Relaxed point defects in HfSn5Ba6O18 (P-3m1)

Each is one defect in a periodic cell, named by the atoms that it adds and removes. Nearby atoms may have rearranged, and its site needn't be the most stable one. Unless it was free, the lattice is the bulk crystal's, which may come from another functional.

Hf in place of one O atom (Ba18Hf4O53Sn15, charge +6), loosely relaxed in r2SCAN:
90
Lattice="8.779 5.0685 0 0 10.1371 0 0 0 14.3366" pbc="T T T"
Ba 0.036 3.398 1.085
O 4.335 5.91 1.111
Ba 2.891 8.458 1.148
Ba 5.851 13.497 1.136
O 1.456 0.867 1.156
O 2.928 3.387 1.183
O 1.455 5.925 1.153
O 4.399 10.966 1.154
O 7.307 11.009 1.176
O 8.765 13.548 1.194
O 7.356 5.99 1.28
O 5.96 8.475 1.315
Sn 5.726 6.706 2.234
Sn 2.938 11.802 2.3
Sn 8.763 11.845 2.321
Ba 2.925 5.087 3.417
O 1.393 2.45 3.512
O 4.352 2.534 3.549
O 5.876 5.113 3.535
Ba 0 10.039 3.519
O 2.882 10.126 3.526
O 8.753 10.107 3.503
Ba 5.752 10.23 3.46
O 1.443 7.56 3.55
O 4.413 7.579 3.573
O 7.309 12.665 3.591
Sn 5.816 3.362 4.716
Sn 0.21 3.472 4.654
Sn 2.849 8.447 4.705
O 7.039 8.747 5.288
O 4.189 4.151 5.848
Ba 5.452 6.461 5.779
Ba 2.845 1.689 5.912
O 2.81 6.718 5.945
O 8.668 6.842 5.935
O 1.372 9.299 5.905
O 4.211 9.368 5.923
Ba 8.752 11.892 5.928
O 7.193 4.287 6.008
O 5.856 11.851 5.957
O 1.135 4.187 6.264
Hf 7.504 8.167 7.09
Sn 0 10.107 7.144
Sn 5.562 10.238 7.057
Sn 2.894 5.058 7.185
O 7.471 10.142 7.74
O 5.719 8.276 7.981
O 7.422 6.328 8.153
O 4.456 5.83 8.311
O 8.675 13.474 8.324
O 3.032 3.342 8.365
Ba 5.82 3.403 8.381
Ba 2.886 8.429 8.379
O 1.499 10.962 8.357
O 1.517 5.957 8.455
O 4.512 10.997 8.502
Ba 0.601 3.474 8.964
Sn 5.851 6.737 9.561
Sn 3.017 11.771 9.631
Sn 0.124 6.839 9.66
O 7.35 7.69 10.638
O 7.269 12.563 10.613
O 4.425 2.578 10.748
O 5.998 5.054 10.672
O 4.419 7.617 10.671
O 0.064 5.127 10.81
Ba 3.07 5.11 10.829
O 1.497 7.728 10.767
O 3.015 10.121 10.773
Ba 5.89 10.119 10.817
Ba 0.055 10.15 10.807
O 1.582 2.48 10.918
Sn 5.888 13.495 11.941
Sn 8.764 8.438 12.035
Sn 2.969 8.464 11.979
O 1.45 4.201 13.149
O 4.422 4.242 13.101
O 2.931 6.738 13.076
Ba 5.865 6.741 13.09
O 8.712 6.736 13.121
O 1.487 9.318 13.149
Ba 2.974 11.817 13.144
O 5.88 11.797 13.105
O 7.343 14.332 13.109
Ba 0.019 6.78 13.153
O 4.445 9.227 13.16
O 7.316 9.278 13.151
Hf 2.905 5.053 14.274
Hf 0.02 10.137 14.319
Hf 5.872 10.146 14.32

Hf in place of one O atom (Ba18Hf4O53Sn15, charge +3, atomic moments summing to 0.9 μB), loosely relaxed in r2SCAN:
90
Lattice="8.779 5.0685 0 0 10.1371 0 0 0 14.3366" pbc="T T T"
O 7.251 5.911 1.127
O 1.426 5.959 1.127
Ba 8.758 8.451 1.121
O 4.361 10.991 1.144
O 1.4 0.873 1.221
O 2.861 3.408 1.221
Ba 5.823 3.386 1.154
O 4.323 5.938 1.197
Ba 2.9 8.459 1.153
O 5.803 8.482 1.202
O 7.256 10.994 1.202
O 8.716 13.549 1.198
Sn 2.902 1.696 2.334
Sn 5.788 6.777 2.31
Sn 8.724 11.861 2.311
Ba 5.746 10.192 3.417
O 4.348 2.539 3.522
O 0.01 5.129 3.506
Ba 2.877 5.147 3.493
O 5.786 5.103 3.518
Ba 8.68 5.061 3.493
O 1.392 7.635 3.517
O 7.26 7.555 3.505
O 2.898 10.16 3.523
O 4.342 7.636 3.605
O 7.256 12.683 3.606
O 1.461 2.527 3.658
Sn 8.715 8.476 4.518
Sn 5.742 3.471 4.701
Sn 2.786 8.486 4.702
O 4.116 4.33 5.791
O 1.231 9.466 5.792
Ba 2.745 1.787 5.925
Ba 5.623 6.666 5.853
Ba 8.737 12.061 5.853
O 7.161 4.366 5.985
O 2.718 6.811 5.985
O 3.994 9.363 6.026
O 5.582 12.124 6.026
O 1.005 4.34 6.319
O 8.442 7.085 6.319
Sn 5.506 10.33 6.841
Hf 7.781 9.016 7.028
Sn 2.884 5.098 7.205
Sn 8.725 5.078 7.206
O 4.527 5.902 8.248
O 6.373 8.208 8.177
O 0.074 8.322 8.249
O 7.776 10.642 8.175
O 3.045 3.293 8.34
O 1.589 10.91 8.34
Ba 5.876 3.413 8.391
Ba 2.903 8.4 8.39
O 4.568 10.871 8.485
O 7.469 5.707 8.624
O 1.712 5.871 8.625
Ba 0.495 3.087 9.028
Sn 0.104 6.7 9.565
Sn 5.948 6.685 9.565
Sn 3.093 11.722 9.597
O 4.461 7.624 10.625
O 7.328 12.59 10.624
O 2.994 10.073 10.745
Ba 5.96 10.069 10.74
O 4.473 12.632 10.745
O 0.056 5.023 10.832
O 5.833 5.043 10.792
Ba 3.047 5.053 10.82
O 1.469 7.62 10.792
O 7.377 7.563 10.832
Ba 0.068 10.03 10.819
O 1.653 2.419 10.958
Sn 2.977 8.422 11.946
Sn 5.893 13.473 11.945
Sn 0.023 3.357 12.082
O 2.992 6.719 13.079
Ba 5.861 6.725 13.115
Ba 0.026 6.754 13.115
O 4.443 9.257 13.091
O 5.906 11.786 13.091
O 7.374 14.314 13.079
O 0.017 1.666 13.174
O 1.483 4.21 13.174
O 4.423 4.173 13.177
O 1.515 9.274 13.178
O 7.341 9.268 13.205
Ba 2.968 11.795 13.152
Hf 2.927 5.063 14.322
Hf 5.842 10.135 14.298
Hf 8.776 15.196 14.321

Hf in place of one O atom (Ba18Hf4O53Sn15, charge +5, atomic moments summing to 0.7 μB), loosely relaxed in r2SCAN:
90
Lattice="8.779 5.0685 0 0 10.1371 0 0 0 14.3366" pbc="T T T"
Ba 0.039 3.395 1.086
O 1.452 5.91 1.137
O 4.351 5.929 1.147
Ba 2.911 8.457 1.149
O 4.383 10.956 1.137
Ba 5.862 13.508 1.139
O 1.438 0.874 1.175
O 2.949 3.385 1.155
O 7.333 5.947 1.227
O 7.296 11.012 1.177
O 8.778 13.538 1.179
O 5.942 8.472 1.272
Sn 5.773 6.727 2.271
Sn 2.943 11.814 2.303
Sn 8.767 11.846 2.315
Ba 2.906 5.08 3.441
Ba 5.752 10.228 3.448
O 0.001 5.116 3.549
O 1.474 7.581 3.515
O 2.895 10.138 3.533
O 4.416 12.67 3.499
Ba 8.77 15.127 3.511
O 1.572 2.55 3.58
O 5.882 5.119 3.56
O 4.436 7.614 3.598
O 7.342 12.7 3.596
Sn 0.023 3.368 4.493
Sn 5.82 3.367 4.717
Sn 2.849 8.459 4.714
O 6.865 9.004 5.527
O 4.155 4.155 5.824
Ba 5.481 6.507 5.807
Ba 2.822 1.699 5.911
O 2.769 6.691 5.925
O 8.491 6.806 5.879
O 1.318 9.306 5.867
Ba 8.734 11.846 5.916
O 5.817 11.855 5.948
O 7.145 4.27 6.049
O 4.132 9.353 6.016
O 0.932 4.07 6.262
Sn 5.614 10.214 7.035
Hf 7.624 8.242 7.117
Sn 8.748 15.172 7.139
Sn 2.864 5.036 7.161
O 7.5 10.277 7.932
O 5.809 8.297 8.04
O 7.458 6.353 8.176
O 4.456 5.828 8.282
O 1.502 10.965 8.328
O 8.681 13.471 8.318
O 3.04 3.334 8.355
Ba 5.811 3.379 8.363
Ba 2.895 8.411 8.36
O 1.541 5.931 8.457
O 4.525 10.983 8.473
Ba 0.629 3.471 9.027
Sn 5.871 6.739 9.536
Sn 0.081 6.79 9.606
Sn 3.037 11.738 9.609
O 5.996 5.041 10.649
O 7.259 12.549 10.601
O 4.424 2.564 10.743
O 4.423 7.59 10.665
O 1.473 7.686 10.745
O 7.362 7.672 10.68
O 3.018 10.083 10.735
O 0.083 5.12 10.842
Ba 3.086 5.113 10.827
Ba 0.057 10.128 10.788
Ba 5.908 10.1 10.777
O 1.609 2.435 10.94
Sn 5.896 13.49 11.926
Sn 2.964 8.446 11.957
Sn 0 3.361 12.052
O 1.478 4.193 13.149
O 4.445 4.255 13.095
O 2.946 6.736 13.075
Ba 5.877 6.741 13.097
O 8.731 6.737 13.136
Ba 0.031 6.773 13.133
O 4.453 9.228 13.126
O 1.501 9.318 13.136
Ba 2.987 11.813 13.138
O 5.883 11.797 13.095
O 7.366 14.326 13.078
O 7.337 9.283 13.165
Hf 2.931 5.059 14.287
Hf 0.024 10.131 14.315
Hf 5.87 10.144 14.308

Hf in place of one Ba atom (Ba17Hf4O54Sn15, charge +2), loosely relaxed in r2SCAN:
90
Lattice="8.779 5.0685 0 0 10.1371 0 0 0 14.3366" pbc="T T T"
Hf 2.925 5.065 0
Hf 5.854 10.139 0.006
O 7.267 5.884 1.127
O 1.409 0.889 1.236
Ba 0.001 3.372 1.233
O 2.926 3.374 1.189
O 1.411 5.859 1.155
O 4.341 5.931 1.223
O 0 8.427 1.168
O 5.86 8.436 1.166
Ba 2.93 8.454 1.219
O 4.345 10.959 1.16
O 7.287 10.982 1.242
Ba 5.861 13.514 1.222
Sn 2.921 1.698 2.405
Sn 0.007 6.745 2.395
Sn 5.859 6.754 2.38
Ba 2.953 5.083 3.532
O 1.528 7.574 3.52
O 7.394 7.567 3.5
O 5.828 5.06 3.596
Ba 8.769 5.063 3.581
O 4.435 7.638 3.626
O 2.896 10.15 3.595
Ba 5.847 10.121 3.587
O 4.465 12.612 3.556
O 7.373 12.7 3.623
O 1.557 2.651 3.696
O 0.059 5.078 3.672
Sn 2.913 8.45 4.768
Sn 8.748 8.429 4.834
Sn 5.86 13.492 4.78
O 7.14 9.183 5.834
O 0.02 1.618 5.887
O 4.261 4.085 5.932
O 1.374 9.197 5.938
Ba 2.913 11.764 5.949
Ba 8.753 11.843 5.929
O 7.217 4.267 6.038
O 2.864 6.711 5.96
Ba 5.885 6.765 5.954
O 4.282 9.333 6.037
O 5.937 11.818 6.047
O 1.13 4.189 6.471
Sn 2.984 5.08 7.12
Sn 8.775 5.102 7.155
Sn 5.885 10.074 7.16
Ba 5.853 3.421 8.35
O 4.446 5.825 8.326
O 7.683 10.52 8.29
O 1.598 10.851 8.271
O 8.698 13.466 8.323
O 2.643 3.449 8.412
O 7.41 5.997 8.4
Ba 2.931 8.444 8.35
O 5.703 8.441 8.36
O 4.53 11.097 8.416
O 1.519 5.788 8.519
Hf 0.553 3.957 8.639
Sn 5.89 6.787 9.533
Sn 2.915 11.797 9.525
Sn 8.747 11.896 9.583
O 1.156 2.647 10.277
O 0.112 4.943 10.503
O 5.887 5.061 10.722
Ba 8.754 5.11 10.714
O 4.316 7.574 10.703
O 7.176 12.532 10.669
O 4.225 2.622 10.785
Ba 3.05 5.142 10.843
O 1.372 7.637 10.798
O 7.199 7.681 10.825
Ba 5.806 10.092 10.751
O 2.873 10.187 10.781
Sn 5.834 3.377 11.95
Sn 8.753 8.435 11.936
Sn 2.916 8.459 11.964
O 1.526 4.181 13.008
O 0.053 1.668 13.061
O 2.91 6.762 13.144
Ba 5.851 6.759 13.135
O 4.436 9.275 13.096
O 7.384 9.378 13.125
O 5.831 11.836 13.136
O 7.376 14.32 13.064
O 4.437 4.266 13.169
O 1.511 9.313 13.182
Ba 2.944 11.814 13.184
Ba 8.776 11.845 13.181
Hf 0.002 10.127 14.333

Hf in place of one Ba atom (Ba17Hf4O54Sn15, charge +1, atomic moments summing to 0.9 μB), loosely relaxed in r2SCAN:
90
Lattice="8.779 5.0685 0 0 10.1371 0 0 0 14.3366" pbc="T T T"
Hf 5.856 10.139 0.006
O 1.399 5.85 1.138
O 7.258 5.878 1.111
O 4.333 10.95 1.144
O 1.394 0.894 1.247
Ba 0 3.374 1.235
O 2.92 3.374 1.182
O 4.325 5.934 1.233
O 5.859 8.435 1.159
Ba 2.932 8.453 1.21
Ba 5.858 13.511 1.214
O 8.773 13.495 1.16
O 7.276 10.984 1.25
Sn 2.921 1.7 2.399
Sn 0.008 6.744 2.389
Sn 5.862 6.754 2.372
Ba 2.95 5.082 3.533
O 1.539 7.57 3.491
O 7.408 7.562 3.478
O 4.476 12.605 3.527
O 5.828 5.064 3.581
O 4.451 7.643 3.619
Ba 5.846 10.125 3.586
O 2.898 10.153 3.584
O 7.387 12.709 3.617
Ba 8.769 15.198 3.591
O 1.574 2.658 3.694
O 0.062 5.085 3.665
Sn 2.914 8.448 4.761
Sn 8.753 8.432 4.832
Sn 5.858 13.493 4.774
O 7.121 9.172 5.805
O 0.018 1.612 5.87
O 4.247 4.077 5.908
O 2.866 6.712 5.944
O 1.368 9.191 5.919
Ba 8.757 11.848 5.935
O 7.205 4.275 6.036
Ba 5.888 6.761 5.958
O 4.276 9.337 6.036
Ba 2.919 11.763 5.958
O 5.944 11.821 6.035
O 1.105 4.185 6.481
Sn 2.982 5.078 7.118
Sn 8.774 5.1 7.152
Sn 5.892 10.075 7.161
Ba 5.846 3.42 8.34
O 4.461 5.819 8.319
Ba 2.928 8.438 8.341
O 7.697 10.496 8.289
O 1.606 10.834 8.27
O 8.685 13.464 8.325
O 2.645 3.446 8.419
O 7.418 6.004 8.414
O 5.687 8.437 8.365
O 4.544 11.104 8.431
O 1.531 5.806 8.535
Hf 0.572 3.978 8.649
Sn 5.886 6.786 9.54
Sn 2.918 11.8 9.53
Sn 8.747 11.895 9.592
O 1.129 2.642 10.275
O 0.111 4.939 10.524
O 5.886 5.055 10.734
Ba 8.756 5.116 10.713
O 4.298 7.572 10.707
Ba 5.807 10.095 10.747
O 7.157 12.525 10.671
O 4.216 2.631 10.819
Ba 3.047 5.141 10.827
O 1.36 7.656 10.825
O 2.874 10.186 10.798
O 7.174 7.682 10.862
Sn 8.753 8.439 11.939
Sn 5.834 3.374 11.957
Sn 2.913 8.462 11.973
O 1.542 4.172 13.006
O 0.061 1.669 13.067
O 2.913 6.759 13.15
Ba 5.847 6.757 13.141
O 4.453 9.271 13.092
O 7.398 9.387 13.146
O 7.39 14.316 13.059
O 4.45 4.276 13.188
Ba 0 6.78 13.181
O 1.526 9.319 13.212
Ba 2.95 11.81 13.19
O 5.838 11.837 13.152
Hf 2.924 5.064 14.333
Hf 0.002 10.128 14.33

Sn in place of one O atom (Ba18Hf3O53Sn16, charge +2), loosely relaxed in r2SCAN:
90
Lattice="8.779 5.0685 0 0 10.1371 0 0 0 14.3366" pbc="T T T"
O 7.254 5.904 1.104
O 1.45 5.997 1.098
Ba 8.766 8.448 1.079
O 4.38 10.999 1.14
O 1.422 0.861 1.208
O 2.867 3.407 1.219
Ba 5.842 3.385 1.168
O 4.338 5.928 1.205
Ba 2.912 8.448 1.168
O 5.794 8.476 1.203
O 7.271 10.998 1.199
O 8.713 13.554 1.216
Sn 5.814 6.757 2.319
Sn 2.939 11.815 2.326
Sn 8.757 11.855 2.319
O 0.108 5.083 3.411
O 7.316 7.529 3.44
Ba 2.932 5.139 3.516
O 5.837 5.061 3.529
O 1.439 7.631 3.537
O 2.964 10.126 3.514
Ba 5.771 10.176 3.488
O 4.394 12.654 3.523
Ba 8.715 15.164 3.521
O 1.562 2.437 3.646
O 4.391 7.59 3.627
O 7.308 12.63 3.636
Sn 0.048 3.353 4.406
Sn 5.787 3.409 4.734
Sn 2.863 8.481 4.734
O 4.196 4.279 5.846
Ba 5.649 6.603 5.896
Ba 0.027 6.997 5.903
O 1.33 9.436 5.853
Ba 2.793 1.759 5.967
O 7.208 4.302 5.986
O 2.789 6.81 5.994
O 4.182 9.343 6.006
O 5.67 11.992 6.026
O 1.168 4.321 6.266
O 8.531 6.959 6.272
Sn 7.691 9.054 6.586
Sn 5.549 10.314 7.13
Sn 2.871 5.083 7.215
Sn 8.733 5.103 7.218
O 6.215 8.287 8.166
O 7.615 10.754 8.174
O 4.471 5.892 8.274
O 0.066 8.378 8.269
O 3.001 3.316 8.38
Ba 5.848 3.438 8.402
Ba 2.87 8.414 8.399
O 1.538 10.949 8.39
O 7.394 5.727 8.594
O 1.646 5.906 8.592
O 4.449 10.913 8.582
Ba 0.31 3.209 8.883
Sn 0.041 6.72 9.546
Sn 5.905 6.735 9.546
Sn 2.981 11.789 9.646
O 4.409 7.671 10.62
O 7.273 12.632 10.624
O 0.003 5.056 10.829
Ba 3.007 5.086 10.802
O 5.794 5.087 10.798
O 1.426 7.627 10.791
O 7.336 7.59 10.823
Ba 0.02 10.051 10.802
O 2.908 10.13 10.809
Ba 5.91 10.101 10.785
O 4.401 12.667 10.795
O 1.544 2.501 10.888
Sn 2.947 8.434 11.946
Sn 5.87 13.498 11.948
Sn 0.005 3.371 12.047
O 3.001 6.721 13.073
Ba 5.853 6.735 13.106
Ba 0.015 6.763 13.106
O 4.429 9.267 13.102
Ba 2.952 11.806 13.142
O 5.903 11.794 13.097
O 7.366 14.32 13.083
O 0.029 1.668 13.152
O 1.478 4.214 13.16
O 4.424 4.182 13.195
O 1.5 9.252 13.196
O 7.336 9.262 13.206
Hf 2.928 5.069 14.322
Hf 5.848 10.135 14.312
Hf 8.777 15.196 14.323

Sn in place of one O atom (Ba18Hf3O53Sn16, charge +4), loosely relaxed in r2SCAN:
90
Lattice="8.779 5.0685 0 0 10.1371 0 0 0 14.3366" pbc="T T T"
Ba 8.774 8.453 1.072
O 1.45 0.85 1.203
O 2.896 3.397 1.211
Ba 5.855 3.388 1.164
O 1.46 5.947 1.159
O 4.363 5.93 1.199
O 7.301 5.924 1.163
Ba 2.923 8.444 1.165
O 5.832 8.469 1.212
O 4.405 10.987 1.152
O 7.3 10.982 1.206
O 8.735 13.54 1.207
Sn 5.837 6.763 2.334
Sn 2.973 11.802 2.315
Sn 8.769 11.843 2.333
O 0.035 5.079 3.541
Ba 2.965 5.141 3.486
O 5.845 5.069 3.549
O 2.985 10.124 3.543
Ba 5.809 10.164 3.489
O 4.417 12.649 3.544
Ba 8.738 15.143 3.493
O 1.622 2.414 3.643
O 1.448 7.629 3.553
O 4.403 7.587 3.629
O 7.311 7.595 3.557
O 7.325 12.645 3.633
Sn 0.137 3.309 4.405
Sn 5.811 3.394 4.73
Sn 2.894 8.479 4.732
Ba 2.854 1.73 5.94
O 4.209 4.244 5.87
Ba 5.654 6.602 5.877
Ba 0.033 6.995 5.88
O 1.368 9.444 5.878
O 7.228 4.308 5.984
O 2.799 6.794 5.986
O 4.306 9.314 6.014
O 5.758 11.904 6.022
O 1.064 4.284 6.133
O 8.52 7.061 6.137
Sn 7.711 9.03 6.617
Sn 2.877 5.085 7.195
Sn 8.741 5.102 7.196
Sn 5.531 10.329 7.216
O 6.179 8.412 8.044
O 7.492 10.714 8.039
O 2.967 3.339 8.35
O 4.431 5.941 8.291
O 0.003 8.391 8.285
Ba 5.838 3.481 8.403
Ba 2.834 8.414 8.401
O 1.505 10.971 8.361
O 1.493 5.85 8.455
O 7.373 5.897 8.454
O 4.414 10.928 8.616
Ba 0.306 3.214 8.89
Sn 5.883 6.756 9.55
Sn 0.018 6.736 9.551
Sn 2.957 11.808 9.657
O 4.411 7.699 10.598
O 7.253 12.622 10.6
O 1.451 7.61 10.743
O 4.384 2.564 10.779
Ba 2.991 5.105 10.803
O 5.828 5.082 10.75
O 7.318 7.617 10.778
Ba 0.001 10.067 10.803
O 2.877 10.14 10.798
Ba 5.879 10.124 10.843
O 8.753 10.135 10.781
O 1.524 2.518 10.88
Sn 2.937 8.448 11.949
Sn 5.859 13.508 11.949
Sn 8.771 8.453 12.046
O 0.008 1.679 13.146
O 2.984 6.735 13.076
Ba 5.853 6.739 13.124
Ba 0.018 6.771 13.124
O 4.424 9.273 13.105
O 5.897 11.805 13.101
O 7.354 14.335 13.083
O 1.467 4.237 13.15
O 4.415 4.209 13.165
O 1.48 9.26 13.169
O 7.329 9.276 13.186
Ba 2.947 11.816 13.153
Hf 2.937 5.07 14.321
Hf 0.008 10.129 14.322
Hf 5.858 10.137 14.322

Sn in place of one O atom (Ba18Hf3O53Sn16, charge +3, atomic moments summing to 0.9 μB), loosely relaxed in r2SCAN:
90
Lattice="8.779 5.0685 0 0 10.1371 0 0 0 14.3366" pbc="T T T"
O 7.279 5.916 1.134
O 1.453 5.965 1.132
Ba 8.771 8.453 1.08
O 4.392 10.992 1.143
O 1.435 0.859 1.203
O 2.885 3.402 1.21
Ba 5.849 3.389 1.163
O 4.351 5.935 1.198
Ba 2.917 8.447 1.164
O 5.817 8.476 1.207
O 7.284 10.991 1.203
O 8.727 13.546 1.204
Sn 5.826 6.764 2.325
Sn 2.957 11.81 2.317
Sn 8.762 11.85 2.325
O 0.06 5.086 3.493
Ba 2.947 5.141 3.497
O 5.835 5.07 3.536
O 1.444 7.631 3.54
O 7.314 7.564 3.505
O 2.973 10.13 3.527
Ba 5.792 10.172 3.487
O 4.407 12.65 3.53
Ba 8.727 15.156 3.5
O 1.593 2.437 3.64
O 4.396 7.593 3.624
O 7.318 12.648 3.628
Sn 0.095 3.329 4.422
Sn 5.799 3.406 4.728
Sn 2.877 8.482 4.728
Ba 2.828 1.746 5.947
O 4.203 4.262 5.854
Ba 5.65 6.607 5.88
Ba 0.028 7.001 5.883
O 1.349 9.441 5.86
O 7.217 4.313 5.981
O 2.792 6.802 5.985
O 4.233 9.328 6.014
O 5.722 11.96 6.025
O 1.123 4.3 6.195
O 8.536 7.012 6.199
Sn 7.698 9.054 6.617
Sn 2.87 5.082 7.195
Sn 8.739 5.11 7.197
Sn 5.535 10.327 7.168
O 6.206 8.353 8.104
O 7.56 10.73 8.108
O 4.451 5.923 8.275
O 0.03 8.386 8.271
O 2.986 3.328 8.36
Ba 5.842 3.469 8.398
Ba 2.845 8.413 8.396
O 1.526 10.961 8.368
O 7.39 5.82 8.521
O 1.571 5.875 8.522
O 4.439 10.925 8.602
Ba 0.314 3.207 8.887
Sn 0.023 6.726 9.54
Sn 5.894 6.753 9.54
Sn 2.971 11.8 9.648
O 4.409 7.688 10.601
O 7.26 12.627 10.605
O 4.389 2.553 10.786
Ba 2.999 5.101 10.794
O 5.812 5.088 10.766
O 1.435 7.621 10.76
O 7.325 7.609 10.797
Ba 0.008 10.06 10.794
O 2.894 10.136 10.798
Ba 5.894 10.115 10.815
O 8.767 10.131 10.801
O 1.532 2.509 10.881
Sn 2.941 8.442 11.943
Sn 5.865 13.507 11.943
Sn 8.777 8.449 12.045
O 0.015 1.677 13.147
O 2.988 6.731 13.071
Ba 5.854 6.74 13.111
Ba 0.017 6.768 13.11
O 4.428 9.271 13.099
Ba 2.95 11.813 13.143
O 5.9 11.802 13.096
O 7.362 14.33 13.077
O 1.473 4.227 13.151
O 4.421 4.202 13.175
O 1.491 9.261 13.177
O 7.334 9.274 13.194
Hf 2.933 5.071 14.318
Hf 0.003 10.131 14.319
Hf 5.853 10.138 14.315

Sn in place of one Ba atom (Ba17Hf3O54Sn16, charge +2), loosely relaxed in r2SCAN:
90
Lattice="8.779 5.0685 0 0 10.1371 0 0 0 14.3366" pbc="T T T"
Hf 5.849 10.14 0.007
O 1.404 5.861 1.145
O 7.262 5.889 1.116
O 1.399 0.89 1.242
O 2.914 3.374 1.195
O 4.336 5.926 1.221
O 5.846 8.437 1.168
Ba 8.776 8.441 1.231
Ba 2.926 8.453 1.217
O 4.341 10.966 1.156
O 7.282 10.976 1.248
Ba 5.857 13.51 1.22
O 8.768 13.496 1.171
Sn 2.916 1.696 2.406
Sn 0.004 6.74 2.395
Sn 5.852 6.75 2.376
Ba 2.955 5.08 3.527
O 1.522 7.573 3.516
O 7.389 7.563 3.492
O 5.835 5.053 3.589
O 4.432 7.629 3.627
O 2.901 10.145 3.591
Ba 5.839 10.119 3.578
O 4.459 12.61 3.563
O 7.368 12.684 3.628
Ba 8.767 15.192 3.583
O 1.554 2.642 3.71
O 0.076 5.068 3.68
Sn 2.909 8.444 4.764
Sn 8.734 8.415 4.831
Sn 5.859 13.488 4.781
O 7.136 9.194 5.811
O 4.258 4.099 5.925
O 2.859 6.696 5.941
O 8.776 6.677 5.881
O 1.372 9.199 5.931
Ba 8.757 11.843 5.929
O 7.222 4.254 6.032
Ba 5.891 6.759 5.956
O 4.278 9.323 6.033
Ba 2.909 11.766 5.953
O 5.935 11.815 6.063
O 1.121 4.157 6.514
Sn 3.003 5.095 7.139
Sn 5.883 10.055 7.148
Sn 8.777 5.105 7.157
O 4.472 5.848 8.31
O 7.707 10.487 8.299
O 1.619 10.836 8.258
O 8.701 13.462 8.314
Ba 5.851 3.435 8.353
O 2.733 3.458 8.423
O 7.392 5.939 8.415
Ba 2.938 8.441 8.354
O 5.714 8.434 8.354
O 4.55 11.077 8.422
O 1.566 5.878 8.512
Sn 0.583 4.009 8.636
Sn 5.896 6.79 9.535
Sn 2.924 11.795 9.507
Sn 8.773 11.912 9.595
O 1.105 2.641 10.224
O 0.112 4.994 10.567
O 7.173 12.547 10.646
O 5.863 5.066 10.733
Ba 8.745 5.113 10.715
O 4.306 7.584 10.692
O 4.215 2.612 10.794
Ba 3.047 5.145 10.83
O 1.367 7.675 10.818
Ba 5.81 10.093 10.753
O 2.861 10.208 10.788
O 7.169 7.677 10.861
Sn 5.832 3.377 11.947
Sn 8.736 8.446 11.934
Sn 2.92 8.468 11.965
O 1.53 4.166 13.002
O 0.064 1.669 13.05
O 2.913 6.757 13.139
Ba 5.843 6.758 13.131
O 4.438 9.278 13.093
O 7.383 9.371 13.148
O 5.842 11.833 13.128
O 7.377 14.321 13.058
O 4.433 4.256 13.174
O 1.519 9.312 13.197
Ba 2.945 11.812 13.183
Ba 8.773 11.845 13.172
Hf 2.921 5.061 14.335
Hf 0 10.124 14.329

Sn in place of one Ba atom (Ba17Hf3O54Sn16, charge +1, atomic moments summing to 0.8 μB), loosely relaxed in r2SCAN:
90
Lattice="8.779 5.0685 0 0 10.1371 0 0 0 14.3366" pbc="T T T"
Hf 2.921 5.065 0
Hf 5.851 10.138 0
O 7.268 5.884 1.14
O 1.415 0.876 1.232
O 2.919 3.373 1.188
O 1.417 5.874 1.158
O 4.343 5.926 1.228
O 5.852 8.437 1.172
Ba 8.777 8.442 1.229
Ba 2.928 8.454 1.219
O 4.344 10.966 1.154
O 7.286 10.984 1.229
Ba 5.859 13.511 1.219
O 8.778 13.494 1.171
Sn 2.92 1.695 2.399
Sn 0.003 6.747 2.391
Sn 5.853 6.756 2.385
O 1.52 7.579 3.529
O 7.383 7.574 3.508
O 0.044 5.073 3.634
Ba 2.943 5.08 3.559
O 5.836 5.063 3.594
Ba 8.772 5.065 3.587
O 4.431 7.636 3.625
O 2.91 10.147 3.589
Ba 5.845 10.13 3.586
O 4.45 12.633 3.551
O 7.36 12.697 3.612
O 1.538 2.625 3.666
Sn 8.754 8.436 4.822
Sn 2.918 8.455 4.774
Sn 5.858 13.5 4.78
O 7.168 9.227 5.837
O 0.005 1.624 5.886
O 4.291 4.123 5.937
O 1.388 9.224 5.936
Ba 8.756 11.847 5.935
O 7.244 4.253 6.019
O 2.892 6.735 5.967
Ba 5.891 6.773 5.974
O 4.297 9.337 6.029
Ba 2.902 11.786 5.964
O 5.899 11.824 6.02
O 1.244 4.23 6.282
Sn 2.975 5.085 7.131
Sn 8.776 5.11 7.166
Sn 5.877 10.088 7.16
O 4.43 5.839 8.339
O 7.559 10.703 8.291
O 1.582 10.845 8.299
O 8.735 13.48 8.329
O 2.704 3.42 8.393
Ba 5.861 3.413 8.355
O 7.341 5.884 8.403
Ba 2.933 8.44 8.358
O 5.721 8.44 8.362
O 4.501 11.075 8.407
O 1.487 5.814 8.46
Sn 0.468 3.892 8.573
Sn 5.892 6.78 9.538
Sn 2.914 11.797 9.535
Sn 8.759 11.884 9.573
O 1.287 2.577 10.491
O 0.065 4.961 10.555
O 5.86 5.061 10.74
Ba 8.758 5.106 10.712
O 4.326 7.56 10.71
Ba 5.829 10.09 10.734
O 7.215 12.565 10.689
O 4.276 2.592 10.78
Ba 3.008 5.105 10.803
O 1.39 7.622 10.797
O 2.903 10.16 10.773
O 7.207 7.626 10.858
Sn 5.839 3.376 11.946
Sn 8.76 8.429 11.937
Sn 2.925 8.45 11.956
O 1.507 4.199 13.048
O 0.038 1.678 13.109
O 2.917 6.759 13.144
Ba 5.847 6.754 13.13
O 4.432 9.272 13.102
O 7.374 9.358 13.136
Ba 2.934 11.816 13.149
O 5.839 11.832 13.133
O 7.365 14.328 13.08
O 4.426 4.251 13.17
O 1.507 9.309 13.175
Ba 8.774 11.839 13.16
Hf 0 10.127 14.335
